Relaxed structures: Ag2GeS2Te

Shear strain was applied to Ag2GeS2Te between [001] and [100]. The strain is the decrease of the right angle between them, in hundredths of a radian. Indices refer to the conventional cell of the ordered crystal (Imm2). Only the atoms relaxed in the strained cells.

Ag2GeS2Te (Imm2), relaxed in PBEsol (VASP):
{"group": "Imm2", "cell": {"a": 4.133, "b": 11.86, "c": 5.958}, "sites": [["Ag", "4d", 0, 0.3213, 0.999], ["Ge", "2a", 0, 0, 0.0822], ["S", "4d", 0, 0.1609, 0.2708], ["Te", "2b", 0, 0.5, 0.2999]]}

Ag2GeS2Te (Imm2), +1.5% shear strain between [001] and [100], relaxed in HSE06 (VASP):
{"group": "Cm", "cell": {"a": 7.354, "b": 12.052, "c": 4.127, "beta": 123.27}, "sites": [["Ag", "4b", 0.0036, 0.3218, 0.998], ["Ge", "2a", 0.0808, 0, 0.0837], ["S", "4b", 0.2628, 0.1561, 0.2631], ["Te", "2a", 0.3083, 0.5, 0.3158]]}

Ag2GeS2Te (Imm2), +1.5% shear strain between [001] and [100], relaxed in PBEsol (VASP):
{"group": "Cm", "cell": {"a": 7.199, "b": 11.862, "c": 4.133, "beta": 124.17}, "sites": [["Ag", "4b", 0.0009, 0.3212, 0.0061], ["Ge", "2a", 0.4178, 0.5, 0.9154], ["S", "4b", 0.2292, 0.3391, 0.7286], ["Te", "2a", 0.2002, 0, 0.6934]]}

Ag2GeS2Te (Imm2), +1.5% shear strain between [001] and [100], relaxed in r2SCAN (VASP):
{"group": "Cm", "cell": {"a": 7.313, "b": 12.01, "c": 4.137, "beta": 123.59}, "sites": [["Ag", "4b", 0.4975, 0.1794, 0.0036], ["Ge", "2a", 0.4192, 0.5, 0.9158], ["S", "4b", 0.2339, 0.3427, 0.7336], ["Te", "2a", 0.1962, 0, 0.6882]]}

Ag2GeS2Te (Imm2), +3% shear strain between [001] and [100], relaxed in HSE06 (VASP):
{"group": "Cm", "cell": {"a": 7.303, "b": 12.052, "c": 4.127, "beta": 122.67}, "sites": [["Ag", "4b", 0.4964, 0.1782, 0.0075], ["Ge", "2a", 0.4193, 0.5, 0.9133], ["S", "4b", 0.2372, 0.3439, 0.7365], ["Te", "2a", 0.1918, 0, 0.6769]]}

Ag2GeS2Te (Imm2), +3% shear strain between [001] and [100], relaxed in PBEsol (VASP):
{"group": "Cm", "cell": {"a": 7.148, "b": 11.862, "c": 4.134, "beta": 123.59}, "sites": [["Ag", "4b", 0.0008, 0.3212, 0.0114], ["Ge", "2a", 0.4178, 0.5, 0.9126], ["S", "4b", 0.2292, 0.3391, 0.7282], ["Te", "2a", 0.2004, 0, 0.6864]]}

Ag2GeS2Te (Imm2), +3% shear strain between [001] and [100], relaxed in r2SCAN (VASP):
{"group": "Cm", "cell": {"a": 7.261, "b": 12.01, "c": 4.137, "beta": 123.0}, "sites": [["Ag", "4b", 0.4975, 0.1794, 0.0091], ["Ge", "2a", 0.4192, 0.5, 0.9131], ["S", "4b", 0.2338, 0.3427, 0.733], ["Te", "2a", 0.1963, 0, 0.681]]}

Ag2GeS2Te (Imm2), +4.5% shear strain between [001] and [100], relaxed in HSE06 (VASP):
{"group": "Cm", "cell": {"a": 7.251, "b": 12.052, "c": 4.128, "beta": 122.08}, "sites": [["Ag", "4b", 0.0037, 0.3217, 0.987], ["Ge", "2a", 0.0807, 0, 0.0896], ["S", "4b", 0.2628, 0.1561, 0.264], ["Te", "2a", 0.308, 0.5, 0.3304]]}

Ag2GeS2Te (Imm2), +4.5% shear strain between [001] and [100], relaxed in PBEsol (VASP):
{"group": "Cm", "cell": {"a": 7.098, "b": 11.862, "c": 4.134, "beta": 123.01}, "sites": [["Ag", "4b", 0.0007, 0.3211, 0.0166], ["Ge", "2a", 0.4179, 0.5, 0.9102], ["S", "4b", 0.229, 0.3392, 0.7276], ["Te", "2a", 0.2007, 0, 0.6797]]}

Ag2GeS2Te (Imm2), +4.5% shear strain between [001] and [100], relaxed in r2SCAN (VASP):
{"group": "Cm", "cell": {"a": 7.21, "b": 12.01, "c": 4.138, "beta": 122.4}, "sites": [["Ag", "4b", 0.4973, 0.1794, 0.0152], ["Ge", "2a", 0.4193, 0.5, 0.9095], ["S", "4b", 0.2339, 0.3427, 0.7325], ["Te", "2a", 0.1965, 0, 0.6733]]}
